Relaxed structures: P63/m Si3N4(11-20) on I-42d AgInS2(101)

2 cells of Si3N4(11-20) on 2 of AgInS2(101), with [0001] along [010]; the film is strained by +1.2% and −3.7% in the plane and +1.4% along its normal. The learned potential PET-MAD placed the film on the substrate, for up to three pairs of terminations. DFT then relaxed up to 6 Å on each side of the interface, with the rest of the substrate held and the rest of the film rigid, and the same atoms of each slab alone.

The interface (20 Ag, 20 In, 80 N, 40 S and 60 Si atoms), relaxed in r2SCAN+rVV10:
220
Lattice="5.8769 0 0 0 12.673 0 0 0 60.48" pbc="T T F"
S 1.857 1.02 7.647
S 4.795 7.356 7.647
Ag 3.044 5.902 8.262
Ag 0.106 12.238 8.262
Ag 0.291 2.361 9
Ag 3.229 8.698 9
S 1.327 4.72 9.379
S 4.266 11.057 9.379
In 2.853 0.431 9.786
In 5.792 6.768 9.786
S 4.291 2.314 10.589
S 1.353 8.65 10.589
In 2.939 4.29 11.234
In 0.001 10.626 11.234
S 4.428 6.169 11.798
S 1.49 12.505 11.798
Ag 0 1.772 12.515
Ag 2.938 8.108 12.515
S 1.529 3.696 13.166
S 4.468 10.033 13.166
Ag 0 5.621 13.817
Ag 2.938 11.958 13.817
S 4.408 1.238 14.521
S 1.469 7.574 14.521
In 2.938 3.134 15.119
In 0 9.471 15.119
S 4.348 5.059 15.77
S 1.409 11.396 15.77
In 0 0.647 16.42
In 2.938 6.984 16.42
S 1.469 2.544 17.018
S 4.408 8.881 17.018
Ag 0 4.497 17.722
Ag 2.938 10.833 17.722
S 4.468 0.085 18.373
S 1.529 6.422 18.373
Ag 2.938 2.01 19.024
Ag 0 8.347 19.024
S 4.408 3.963 19.728
S 1.469 10.299 19.728
In 2.938 5.86 20.325
In 0 12.196 20.325
S 1.409 1.448 20.976
S 4.348 7.785 20.976
In 0 3.373 21.627
In 2.938 9.709 21.627
S 1.469 5.27 22.225
S 4.408 11.606 22.225
Ag 2.938 0.886 22.929
Ag 0 7.222 22.929
S 4.468 2.811 23.58
S 1.529 9.147 23.58
Ag 2.938 4.735 24.23
Ag 0 11.072 24.23
S 1.469 0.352 24.935
S 4.408 6.688 24.935
In 0 2.248 25.532
In 2.938 8.585 25.532
S 1.409 4.173 26.183
S 4.348 10.51 26.183
In 0 6.098 26.834
In 2.938 12.435 26.834
S 4.381 1.66 27.382
S 1.342 8.114 27.372
Ag 2.919 3.666 28.098
Ag 5.411 9.682 28.595
S 4.43 5.56 28.703
S 1.632 11.564 28.952
Ag 3.101 7.693 29.135
Ag 0.096 0.793 29.189
S 1.373 2.897 29.98
In 0.46 5.078 30.308
In 3.905 2.239 30.52
S 4.125 9.249 30.795
S 1.3 7.167 31.041
In 2.536 11.426 31.318
S 4.415 4.811 31.977
S 4.961 11.718 32.004
In 5.026 7.52 32.397
N 2.056 0.596 32.589
N 4.959 0.704 32.641
Si 0.603 1.06 33.358
Si 3.46 1.021 33.452
N 0.526 2.792 33.666
Si 4.904 3.734 33.748
N 3.465 2.721 33.782
S 1.985 10.351 33.82
N 0.433 7.041 34.189
N 3.518 7.061 34.159
Si 1.985 3.317 34.389
Si 1.985 6.607 34.77
N 0.536 0.378 35.005
Si 4.903 6.503 34.975
N 3.475 0.338 35.057
N 4.924 4.745 35.13
N 1.989 4.824 35.112
Si 3.341 11.33 35.333
Si 0.627 11.367 35.316
N 4.929 10.818 35.956
N 1.974 2.466 36.155
Si 0.488 1.439 36.366
Si 3.471 1.441 36.379
N 4.92 2.367 36.394
N 1.975 11.138 36.402
N 1.976 7.004 36.55
N 4.909 6.994 36.642
Si 4.919 4.073 36.695
Si 1.979 4.24 36.724
Si 0.519 7.434 37.386
Si 3.429 7.439 37.389
N 0.505 4.423 37.596
N 3.453 4.42 37.596
N 0.514 9.141 37.625
N 3.44 9.148 37.616
Si 4.919 10.034 37.557
Si 1.974 10.049 37.702
N 0.52 0.653 37.922
N 3.429 0.665 37.934
Si 4.914 0.158 38.746
Si 1.975 0.132 38.751
N 4.913 11.119 38.93
N 0.52 6.797 38.993
N 3.428 6.798 38.994
N 1.975 11.12 39.028
Si 0.506 5.112 39.188
Si 3.445 5.112 39.188
N 1.975 4.637 39.992
N 4.914 4.637 39.992
N 1.976 0.737 40.387
N 4.915 0.737 40.387
Si 0.507 7.838 40.352
Si 3.446 7.838 40.352
N 1.977 8.742 40.357
N 4.915 8.742 40.357
Si 1.975 10.44 40.574
Si 4.913 10.44 40.574
Si 0.508 1.123 41.237
Si 3.446 1.123 41.237
N 0.506 10.832 41.422
N 3.445 10.832 41.422
N 0.506 2.821 41.459
N 3.445 2.821 41.459
Si 1.975 3.726 41.461
Si 4.914 3.726 41.461
N 0.506 6.92 41.816
N 3.444 6.92 41.816
Si 1.975 6.451 42.623
Si 4.913 6.451 42.623
N 0.507 0.47 42.83
N 3.445 0.47 42.83
N 1.975 4.758 42.834
N 4.913 4.758 42.834
Si 0.506 11.449 43.039
Si 3.445 11.449 43.039
N 1.975 10.974 43.843
N 4.914 10.974 43.843
Si 0.507 1.502 44.203
Si 3.446 1.502 44.203
N 1.977 2.406 44.208
N 4.915 2.406 44.208
N 1.976 7.074 44.238
N 4.915 7.074 44.238
Si 1.975 4.103 44.425
Si 4.913 4.103 44.425
Si 0.508 7.46 45.088
Si 3.446 7.46 45.088
N 0.506 4.495 45.273
N 3.445 4.495 45.273
N 0.506 9.157 45.31
N 3.445 9.157 45.31
Si 1.975 10.062 45.312
Si 4.914 10.062 45.312
N 0.506 0.584 45.668
N 3.444 0.584 45.668
Si 1.975 0.114 46.474
Si 4.913 0.114 46.474
N 0.507 6.806 46.681
N 3.445 6.806 46.681
N 1.975 11.094 46.685
N 4.913 11.094 46.685
Si 0.506 5.109 46.903
Si 3.445 5.109 46.903
N 1.975 4.661 47.841
N 4.913 4.661 47.841
Si 0.507 7.948 47.984
Si 3.446 7.948 47.984
N 1.974 0.734 48.084
N 4.912 0.734 48.084
N 1.977 8.805 48.068
N 4.915 8.805 48.068
Si 1.976 10.534 48.302
Si 4.914 10.534 48.302
Si 0.505 0.81 49.002
Si 3.443 0.81 49.002
N 0.507 11.002 49.044
N 3.445 11.002 49.044
Si 1.974 3.562 49.308
Si 4.913 3.562 49.308
N 0.505 2.622 49.42
N 3.444 2.622 49.42
N 0.506 6.922 49.422
N 3.445 6.922 49.422
Si 1.976 6.112 49.735
Si 4.915 6.112 49.735
N 1.972 4.708 50.549
N 4.91 4.708 50.549
N 0.5 0.35 50.636
N 3.439 0.35 50.636
Si 0.505 11.196 50.888
Si 3.443 11.196 50.888
Si 0.503 1.815 51.44
Si 3.441 1.815 51.44
N 1.974 10.645 51.375
N 4.913 10.645 51.375
N 1.972 2.442 52.01
N 4.911 2.442 52.01
Si 1.972 4.284 52.405
Si 4.91 4.284 52.405
N 0.503 4.704 52.945
N 3.442 4.704 52.945

The strained slab of P63/m Si3N4(11-20) alone (80 N and 60 Si atoms), relaxed in r2SCAN+rVV10:
140
Lattice="5.8769 0 0 0 12.673 0 0 0 33.6" pbc="T T F"
N 1.911 0.356 6.691
N 4.849 0.355 6.691
Si 0.441 0.829 7.2
Si 3.379 0.829 7.2
N 0.412 2.627 7.616
N 3.35 2.628 7.616
Si 1.881 3.221 8.237
Si 4.82 3.224 8.234
N 0.419 7.09 8.27
N 3.357 7.09 8.27
Si 1.888 6.534 8.727
Si 4.826 6.535 8.731
N 1.883 4.72 8.983
N 4.822 4.719 8.986
N 0.42 0.352 9.083
N 3.359 0.351 9.083
Si 0.42 11.525 9.668
Si 3.359 11.524 9.668
N 1.889 10.795 10.148
N 4.828 10.795 10.147
N 1.89 2.454 10.164
N 4.828 2.452 10.167
Si 0.421 1.491 10.333
Si 3.358 1.491 10.334
Si 1.885 4.328 10.626
Si 4.824 4.314 10.627
N 1.89 6.662 10.637
N 4.829 6.67 10.635
Si 0.421 7.195 11.345
Si 3.359 7.194 11.344
N 0.416 4.333 11.56
N 3.355 4.332 11.561
N 0.421 8.939 11.563
N 3.359 8.937 11.563
Si 1.89 9.813 11.629
Si 4.828 9.812 11.628
N 0.422 0.54 11.86
N 3.36 0.539 11.861
Si 1.891 0.025 12.712
Si 4.83 0.025 12.712
N 1.889 10.975 12.921
N 4.829 10.975 12.92
N 0.42 6.658 12.992
N 3.359 6.658 12.992
Si 0.42 4.975 13.156
Si 3.358 4.975 13.156
N 1.889 4.5 13.96
N 4.827 4.5 13.96
Si 0.421 7.701 14.32
Si 3.359 7.701 14.32
N 1.891 8.605 14.325
N 4.829 8.605 14.325
N 1.89 0.6 14.355
N 4.829 0.6 14.355
Si 1.889 10.302 14.542
Si 4.827 10.302 14.542
Si 0.421 0.986 15.205
Si 3.36 0.986 15.205
N 0.42 2.683 15.427
N 3.358 2.683 15.427
Si 1.889 3.588 15.429
Si 4.827 3.588 15.429
N 0.42 10.694 15.391
N 3.358 10.694 15.391
N 0.419 6.783 15.785
N 3.358 6.783 15.785
Si 1.889 6.313 16.591
Si 4.827 6.313 16.591
N 0.42 0.332 16.798
N 3.359 0.332 16.798
N 1.888 4.62 16.802
N 4.827 4.62 16.802
Si 0.42 11.311 17.007
Si 3.358 11.311 17.007
N 1.889 10.836 17.811
N 4.827 10.836 17.811
Si 0.421 1.364 18.171
Si 3.359 1.364 18.171
N 1.891 2.268 18.177
N 4.829 2.268 18.177
N 1.89 6.936 18.206
N 4.829 6.936 18.206
Si 1.889 3.966 18.393
Si 4.827 3.966 18.393
Si 0.421 7.322 19.057
Si 3.36 7.322 19.057
N 0.42 4.358 19.242
N 3.358 4.358 19.242
N 0.42 9.02 19.279
N 3.358 9.02 19.279
Si 1.889 9.925 19.28
Si 4.827 9.925 19.28
N 0.419 0.446 19.636
N 3.358 0.446 19.636
Si 1.889 12.65 20.442
Si 4.827 12.65 20.442
N 0.42 6.669 20.649
N 3.359 6.669 20.649
N 1.888 10.956 20.653
N 4.827 10.956 20.653
Si 0.42 4.971 20.871
Si 3.358 4.971 20.871
N 1.889 4.523 21.809
N 4.827 4.523 21.809
Si 0.421 7.811 21.952
Si 3.36 7.811 21.952
N 1.89 8.667 22.036
N 4.829 8.667 22.036
N 1.887 0.596 22.052
N 4.826 0.596 22.052
Si 1.889 10.396 22.27
Si 4.828 10.396 22.27
Si 0.418 0.672 22.97
Si 3.357 0.672 22.97
N 0.421 10.865 23.012
N 3.359 10.865 23.012
Si 1.888 3.424 23.276
Si 4.827 3.424 23.276
N 0.419 2.485 23.388
N 3.357 2.485 23.388
N 0.42 6.785 23.39
N 3.359 6.785 23.39
Si 1.89 5.974 23.703
Si 4.828 5.974 23.703
N 1.886 4.57 24.517
N 4.824 4.57 24.517
N 0.414 0.213 24.604
N 3.352 0.213 24.604
Si 0.418 11.059 24.856
Si 3.357 11.059 24.856
N 1.888 10.508 25.343
N 4.826 10.508 25.343
Si 0.416 1.678 25.408
Si 3.355 1.678 25.408
N 1.886 2.305 25.978
N 4.824 2.305 25.978
Si 1.885 4.146 26.373
Si 4.824 4.146 26.373
N 0.417 4.566 26.913
N 3.355 4.566 26.913

The interface (20 Ag, 20 In, 80 N, 40 S and 60 Si atoms), relaxed in r2SCAN+rVV10:
220
Lattice="5.8769 0 0 0 12.673 0 0 0 60.48" pbc="T T F"
S 1.343 4.84 7.417
S 4.282 11.176 7.417
S 4.412 2.443 8.322
S 1.473 8.779 8.322
In 3.315 0.31 8.62
In 0.377 6.646 8.62
In 2.949 4.234 9.135
In 0.01 10.57 9.135
S 4.25 6.24 9.93
S 1.311 12.576 9.93
Ag 5.675 1.953 10.439
Ag 2.737 8.29 10.439
S 1.563 3.679 11.151
S 4.501 10.016 11.151
Ag 0.02 5.591 11.77
Ag 2.958 11.927 11.77
S 4.408 1.238 12.522
S 1.469 7.574 12.522
In 2.938 3.134 13.119
In 0 9.471 13.119
S 4.348 5.059 13.77
S 1.409 11.396 13.77
In 0 0.647 14.421
In 2.938 6.984 14.421
S 1.469 2.544 15.019
S 4.408 8.881 15.019
Ag 0 4.497 15.723
Ag 2.938 10.833 15.723
S 4.468 0.085 16.374
S 1.529 6.422 16.374
Ag 2.938 2.01 17.024
Ag 0 8.347 17.024
S 4.408 3.963 17.729
S 1.469 10.299 17.729
In 2.938 5.86 18.326
In 0 12.196 18.326
S 1.409 1.448 18.977
S 4.348 7.785 18.977
In 0 3.373 19.628
In 2.938 9.709 19.628
S 1.469 5.27 20.225
S 4.408 11.606 20.225
Ag 2.938 0.886 20.93
Ag 0 7.222 20.93
S 4.468 2.811 21.58
S 1.529 9.147 21.58
Ag 2.938 4.735 22.231
Ag 0 11.072 22.231
S 1.469 0.352 22.935
S 4.408 6.688 22.935
In 0 2.248 23.533
In 2.938 8.585 23.533
S 1.409 4.173 24.184
S 4.348 10.51 24.184
In 0 6.098 24.835
In 2.938 12.435 24.835
S 4.408 1.658 25.432
S 1.469 7.995 25.432
Ag 2.938 3.611 26.136
Ag 0 9.948 26.136
S 4.468 5.536 26.787
S 1.529 11.872 26.787
Ag 2.871 7.418 27.481
Ag 5.677 0.995 27.615
S 1.47 2.937 28.098
S 4.443 9.3 28.122
In 3.055 11.254 28.634
In 5.865 4.83 28.676
S 1.231 6.896 29.366
S 4.325 0.416 29.729
In 0.021 8.939 30.119
In 2.627 2.212 30.17
S 1.362 10.983 30.365
S 4.478 3.908 30.49
Ag 2.653 5.52 30.789
S 4.429 9.703 31.967
Ag 5.715 12.549 32.05
Ag 2.824 11.906 32.194
S 1.501 1.878 32.341
Ag 5.661 3.551 32.758
N 1.796 5.589 32.908
N 4.746 5.557 32.95
Si 3.256 6.018 33.598
Si 0.342 6.089 33.588
N 0.309 7.83 33.826
Si 4.693 8.754 33.836
N 3.258 7.751 33.939
N 0.232 12.108 34.296
N 3.182 12.127 34.328
Si 1.774 8.363 34.501
Si 1.698 11.636 34.952
Si 4.657 11.611 34.965
N 4.672 9.83 35.181
N 1.74 9.862 35.239
Si 0.225 3.788 35.299
N 0.315 5.486 35.279
N 3.225 5.475 35.293
Si 3.172 3.952 35.872
N 1.684 3.255 36.224
N 4.663 3.279 36.258
N 1.737 7.562 36.371
Si 0.256 6.556 36.574
Si 3.232 6.612 36.563
N 4.689 7.493 36.609
N 1.71 12.028 36.718
N 4.647 12.032 36.714
Si 4.675 9.224 36.771
Si 1.733 9.331 36.848
Si 0.238 12.444 37.503
Si 3.182 12.456 37.501
Si 1.698 2.365 37.745
N 0.256 9.533 37.707
N 3.211 9.522 37.71
N 0.24 1.482 37.763
N 3.181 1.5 37.761
Si 4.662 2.372 37.759
N 3.183 5.649 38.041
N 0.278 5.705 38.094
Si 1.722 5.167 38.889
Si 4.677 5.189 38.88
N 1.718 3.469 39.086
N 4.666 3.484 39.09
N 0.253 11.844 39.128
N 3.189 11.846 39.125
Si 0.258 10.16 39.309
Si 3.196 10.16 39.309
N 1.727 9.685 40.114
N 4.665 9.685 40.114
Si 0.259 0.213 40.474
Si 3.198 0.213 40.474
N 1.729 1.117 40.479
N 4.667 1.117 40.479
N 1.728 5.785 40.508
N 4.667 5.785 40.508
Si 1.727 2.814 40.695
Si 4.665 2.814 40.695
Si 0.26 6.171 41.359
Si 3.198 6.171 41.359
N 0.258 3.206 41.544
N 3.197 3.206 41.544
N 0.258 7.868 41.581
N 3.197 7.868 41.581
Si 1.727 8.773 41.583
Si 4.666 8.773 41.583
N 0.258 11.968 41.938
N 3.196 11.968 41.938
Si 1.727 11.498 42.745
Si 4.665 11.498 42.745
N 0.259 5.517 42.951
N 3.197 5.517 42.951
N 1.727 9.805 42.956
N 4.665 9.805 42.956
Si 0.258 3.823 43.161
Si 3.196 3.823 43.161
N 1.727 3.348 43.965
N 4.665 3.348 43.965
Si 0.259 6.549 44.325
Si 3.198 6.549 44.325
N 1.729 7.453 44.33
N 4.667 7.453 44.33
N 1.728 12.121 44.36
N 4.667 12.121 44.36
Si 1.727 9.15 44.547
Si 4.665 9.15 44.547
Si 0.26 12.507 45.21
Si 3.198 12.507 45.21
N 0.258 1.532 45.432
N 3.197 1.532 45.432
Si 1.727 2.437 45.434
Si 4.666 2.437 45.434
N 0.258 9.543 45.395
N 3.197 9.543 45.395
N 0.258 5.631 45.789
N 3.196 5.631 45.789
Si 1.727 5.162 46.596
Si 4.665 5.162 46.596
N 1.727 3.468 46.807
N 4.665 3.468 46.807
N 0.259 11.854 46.803
N 3.197 11.854 46.803
Si 0.258 10.156 47.025
Si 3.196 10.156 47.025
N 1.727 9.708 47.963
N 4.665 9.708 47.963
Si 0.259 0.322 48.105
Si 3.198 0.322 48.105
N 1.728 1.179 48.19
N 4.667 1.179 48.19
N 1.725 5.781 48.205
N 4.664 5.781 48.205
Si 1.728 2.908 48.424
Si 4.666 2.908 48.424
Si 0.257 5.857 49.123
Si 3.195 5.857 49.123
N 0.259 3.377 49.165
N 3.197 3.377 49.165
Si 1.726 8.609 49.43
Si 4.665 8.609 49.43
N 0.257 7.67 49.542
N 3.196 7.67 49.542
N 0.258 11.97 49.544
N 3.197 11.97 49.544
Si 1.728 11.159 49.857
Si 4.667 11.159 49.857
N 1.724 9.755 50.671
N 4.662 9.755 50.671
N 0.252 5.397 50.758
N 3.191 5.397 50.758
Si 0.257 3.571 51.009
Si 3.195 3.571 51.009
N 1.726 3.02 51.497
N 4.665 3.02 51.497
Si 0.255 6.863 51.562
Si 3.193 6.863 51.562
N 1.724 7.49 52.132
N 4.662 7.49 52.132
Si 1.724 9.331 52.526
Si 4.662 9.331 52.526
N 0.255 9.751 53.066
N 3.193 9.751 53.066

The interface (20 Ag, 20 In, 80 N, 40 S and 60 Si atoms), relaxed in r2SCAN+rVV10:
220
Lattice="5.8769 0 0 0 12.673 0 0 0 60.48" pbc="T T F"
S 1.857 1.02 6.968
S 4.795 7.356 6.968
Ag 3.044 5.902 7.583
Ag 0.106 12.238 7.583
Ag 0.291 2.361 8.321
Ag 3.229 8.698 8.321
S 1.327 4.72 8.7
S 4.266 11.057 8.7
In 2.853 0.431 9.108
In 5.792 6.768 9.108
S 4.291 2.314 9.91
S 1.353 8.65 9.91
In 2.939 4.29 10.556
In 0.001 10.626 10.556
S 4.428 6.169 11.12
S 1.49 12.505 11.12
Ag 0 1.772 11.837
Ag 2.938 8.108 11.837
S 1.529 3.696 12.488
S 4.468 10.033 12.488
Ag 0 5.621 13.138
Ag 2.938 11.958 13.138
S 4.408 1.238 13.843
S 1.469 7.574 13.843
In 2.938 3.134 14.44
In 0 9.471 14.44
S 4.348 5.059 15.091
S 1.409 11.396 15.091
In 0 0.647 15.742
In 2.938 6.984 15.742
S 1.469 2.544 16.339
S 4.408 8.881 16.339
Ag 0 4.497 17.043
Ag 2.938 10.833 17.043
S 4.468 0.085 17.694
S 1.529 6.422 17.694
Ag 2.938 2.01 18.345
Ag 0 8.347 18.345
S 4.408 3.963 19.049
S 1.469 10.299 19.049
In 2.938 5.86 19.647
In 0 12.196 19.647
S 1.409 1.448 20.298
S 4.348 7.785 20.298
In 0 3.373 20.949
In 2.938 9.709 20.949
S 1.469 5.27 21.546
S 4.408 11.606 21.546
Ag 2.938 0.886 22.25
Ag 0 7.222 22.25
S 4.468 2.811 22.901
S 1.529 9.147 22.901
Ag 2.938 4.735 23.552
Ag 0 11.072 23.552
S 1.469 0.352 24.256
S 4.408 6.688 24.256
In 0 2.248 24.854
In 2.938 8.585 24.854
S 1.409 4.173 25.504
S 4.348 10.51 25.504
In 0 6.098 26.155
In 2.938 12.435 26.155
S 4.533 1.551 26.774
S 1.459 7.992 26.766
Ag 3.35 3.73 27.067
Ag 0.008 9.954 27.49
S 1.382 11.96 28.039
S 4.652 5.551 28.241
Ag 3.049 7.428 28.643
S 1.887 2.982 28.997
Ag 5.71 1.066 29.085
S 4.13 9.579 29.277
In 0.592 4.898 29.836
In 2.41 11.209 30.187
S 1.345 7.219 30.708
S 4.051 0.264 30.856
In 2.963 2.422 31.231
In 5.157 8.779 31.342
S 5.662 3.14 31.44
S 1.016 10.424 32.031
N 2.901 5.732 32.787
N 5.838 5.77 32.902
Si 1.437 6.64 32.871
Si 4.372 6.7 32.867
Si 2.86 4.024 33.258
Si 5.784 4.104 33.337
N 1.388 3.777 34.145
N 4.32 3.77 34.159
N 1.415 7.656 34.377
N 4.331 7.262 34.475
Si 5.738 7.87 35.244
Si 2.947 7.884 35.252
N 1.423 1.234 35.368
N 4.314 1.235 35.367
N 3.61 9.488 35.605
N 5.086 9.483 35.602
Si 1.397 2.889 35.657
Si 4.325 2.889 35.664
N 2.86 3.364 36.479
N 5.802 3.352 36.474
Si 1.407 0.205 36.708
Si 4.338 0.207 36.704
N 2.865 11.943 36.709
N 5.819 11.949 36.7
N 2.854 7.207 36.837
N 5.828 7.2 36.83
Si 2.948 10.308 37.074
Si 5.743 10.311 37.07
Si 1.402 6.822 37.711
Si 4.341 6.817 37.698
N 1.405 9.795 37.764
Si 5.806 4.226 37.95
Si 2.866 4.229 37.952
N 1.397 5.142 37.968
N 4.338 5.142 37.955
N 4.347 10.001 38.034
N 1.404 1 38.281
N 4.342 0.998 38.278
Si 2.874 1.48 39.077
Si 5.811 1.479 39.077
N 2.874 3.188 39.307
N 5.807 3.187 39.307
N 1.404 7.502 39.285
N 4.344 7.501 39.274
Si 1.404 9.188 39.505
Si 4.343 9.188 39.505
N 2.873 9.663 40.309
N 5.812 9.663 40.309
N 2.875 0.89 40.704
N 5.813 0.89 40.704
N 2.875 5.558 40.675
N 5.814 5.558 40.675
Si 1.405 6.462 40.669
Si 4.344 6.462 40.669
Si 2.873 3.861 40.891
Si 5.811 3.861 40.891
Si 1.406 0.504 41.555
Si 4.344 0.504 41.555
N 1.404 3.469 41.74
N 4.343 3.469 41.74
Si 2.873 10.574 41.778
Si 5.812 10.574 41.778
N 1.405 11.479 41.777
N 4.343 11.479 41.777
N 1.404 7.38 42.134
N 4.342 7.38 42.134
Si 2.873 7.849 42.94
Si 5.811 7.849 42.94
N 1.405 1.157 43.147
N 4.343 1.157 43.147
N 2.873 9.543 43.151
N 5.811 9.543 43.151
Si 1.404 2.852 43.356
Si 4.343 2.852 43.356
N 2.873 3.326 44.161
N 5.812 3.326 44.161
Si 1.405 0.126 44.521
Si 4.344 0.126 44.521
N 2.875 11.895 44.526
N 5.814 11.895 44.526
N 2.875 7.226 44.555
N 5.813 7.226 44.555
Si 2.873 10.197 44.742
Si 5.811 10.197 44.742
Si 1.406 6.84 45.406
Si 4.344 6.84 45.406
Si 2.873 4.238 45.63
Si 5.812 4.238 45.63
N 1.405 5.143 45.628
N 4.343 5.143 45.628
N 1.404 9.805 45.591
N 4.343 9.805 45.591
N 1.404 1.043 45.985
N 4.342 1.043 45.985
Si 2.873 1.513 46.791
Si 5.811 1.513 46.791
N 2.873 3.206 47.003
N 5.811 3.206 47.003
N 1.405 7.494 46.998
N 4.343 7.494 46.998
Si 1.405 9.2 47.211
Si 4.344 9.2 47.211
N 2.874 9.651 47.99
N 5.813 9.651 47.99
N 2.874 5.552 48.346
N 5.812 5.552 48.346
Si 1.405 6.442 48.346
Si 4.343 6.442 48.346
N 2.873 0.897 48.394
N 5.811 0.897 48.394
Si 2.872 3.855 48.601
Si 5.811 3.855 48.601
Si 1.404 0.484 49.271
Si 4.342 0.484 49.271
N 1.405 11.461 49.404
N 4.344 11.461 49.404
N 1.403 3.53 49.463
N 4.342 3.53 49.463
Si 2.874 10.576 49.5
Si 5.813 10.576 49.5
N 1.403 7.326 49.845
N 4.341 7.326 49.845
Si 2.872 7.968 50.538
Si 5.81 7.968 50.538
N 1.397 1.109 50.841
N 4.336 1.109 50.841
N 2.875 9.572 50.86
N 5.814 9.572 50.86
Si 1.401 2.755 51.035
Si 4.34 2.755 51.035
N 2.87 3.328 51.856
N 5.808 3.328 51.856
N 2.873 7.052 52.157
N 5.812 7.052 52.157
Si 1.404 6.389 52.611
Si 4.343 6.389 52.611
Si 2.869 3.933 53.459
Si 5.807 3.933 53.459
N 1.401 5.014 53.539
N 4.339 5.014 53.539

The strained slab of P63/m Si3N4(11-20) alone (80 N and 60 Si atoms), relaxed in r2SCAN+rVV10:
140
Lattice="5.8769 0 0 0 12.673 0 0 0 34.56" pbc="T T F"
N 2.891 5.856 6.919
Si 1.239 6.702 6.999
Si 4.469 6.822 7.065
N 5.746 5.668 7.404
Si 2.879 4.364 7.691
N 4.26 3.614 8.213
N 1.467 3.66 8.204
Si 5.791 4.34 8.439
N 1.429 7.388 8.537
N 4.346 7.773 8.569
Si 0.03 8.001 9.38
Si 2.802 8.014 9.367
N 1.37 1.124 9.482
N 4.393 1.11 9.496
Si 1.487 2.713 9.737
Si 4.254 2.696 9.748
N 0.631 9.589 9.653
N 2.195 9.602 9.65
N 5.809 3.587 10.236
N 2.871 3.318 10.582
Si 1.407 0.171 10.846
Si 4.357 0.162 10.864
N 2.884 7.223 10.907
N 5.814 7.199 10.909
N 2.889 11.944 10.928
N 5.813 11.932 10.946
Si 0.017 10.284 11.164
Si 2.81 10.292 11.162
Si 1.417 6.849 11.779
Si 4.343 6.857 11.774
N 4.351 9.747 11.842
Si 2.878 4.238 12.037
Si 5.814 4.287 11.981
N 1.413 5.153 11.983
N 4.341 5.155 11.988
N 1.415 9.937 12.103
N 1.411 1.06 12.368
N 4.352 1.064 12.375
Si 2.88 1.504 13.171
Si 5.821 1.499 13.169
N 5.819 3.22 13.327
N 2.879 3.211 13.39
N 1.412 7.498 13.362
N 4.352 7.499 13.363
Si 1.412 9.193 13.585
Si 4.35 9.193 13.585
N 2.881 9.667 14.389
N 5.819 9.667 14.389
Si 1.413 6.466 14.749
Si 4.352 6.466 14.749
N 2.882 0.894 14.784
N 5.821 0.894 14.784
N 2.883 5.562 14.754
N 5.821 5.562 14.754
Si 2.881 3.865 14.971
Si 5.819 3.865 14.971
Si 1.413 0.508 15.634
Si 4.352 0.508 15.634
N 1.412 3.473 15.819
N 4.351 3.473 15.819
Si 2.881 10.579 15.858
Si 5.819 10.579 15.858
N 1.412 11.484 15.856
N 4.351 11.484 15.856
N 1.412 7.384 16.214
N 4.35 7.384 16.214
Si 2.881 7.854 17.02
Si 5.819 7.854 17.02
N 1.412 1.162 17.227
N 4.351 1.162 17.227
N 2.881 9.547 17.231
N 5.819 9.547 17.231
Si 1.412 2.856 17.436
Si 4.35 2.856 17.436
N 2.881 3.331 18.24
N 5.819 3.331 18.24
Si 1.413 0.13 18.6
Si 4.352 0.13 18.6
N 2.882 7.231 18.635
N 5.821 7.231 18.635
N 2.883 11.899 18.605
N 5.821 11.899 18.605
Si 2.881 10.202 18.822
Si 5.819 10.202 18.822
Si 1.413 6.845 19.485
Si 4.352 6.845 19.485
Si 2.881 4.242 19.709
Si 5.819 4.242 19.709
N 1.412 5.147 19.707
N 4.351 5.147 19.707
N 1.412 9.809 19.671
N 4.351 9.809 19.671
N 1.412 1.048 20.065
N 4.35 1.048 20.065
Si 2.881 1.518 20.871
Si 5.819 1.518 20.871
N 2.881 3.211 21.082
N 5.819 3.211 21.082
N 1.412 7.498 21.078
N 4.351 7.498 21.078
Si 1.413 9.204 21.29
Si 4.352 9.204 21.29
N 2.882 9.656 22.069
N 5.821 9.656 22.069
N 2.881 5.556 22.426
N 5.82 5.556 22.426
Si 1.412 6.447 22.426
Si 4.351 6.447 22.426
N 2.88 0.902 22.474
N 5.819 0.902 22.474
Si 2.88 3.859 22.68
Si 5.818 3.859 22.68
Si 1.411 0.489 23.351
Si 4.35 0.489 23.351
N 1.411 3.534 23.543
N 4.349 3.534 23.543
N 1.413 11.465 23.483
N 4.351 11.465 23.483
Si 2.882 10.581 23.579
Si 5.821 10.581 23.579
N 1.411 7.331 23.924
N 4.349 7.331 23.924
Si 2.88 7.973 24.618
Si 5.818 7.973 24.618
N 1.405 1.114 24.92
N 4.343 1.114 24.92
N 2.883 9.576 24.94
N 5.821 9.576 24.94
Si 1.409 2.76 25.114
Si 4.348 2.76 25.114
N 2.877 3.333 25.936
N 5.816 3.333 25.936
N 2.881 7.057 26.237
N 5.819 7.057 26.237
Si 1.412 6.393 26.69
Si 4.35 6.393 26.69
Si 2.877 3.937 27.539
Si 5.815 3.937 27.539
N 1.408 5.018 27.618
N 4.347 5.018 27.618
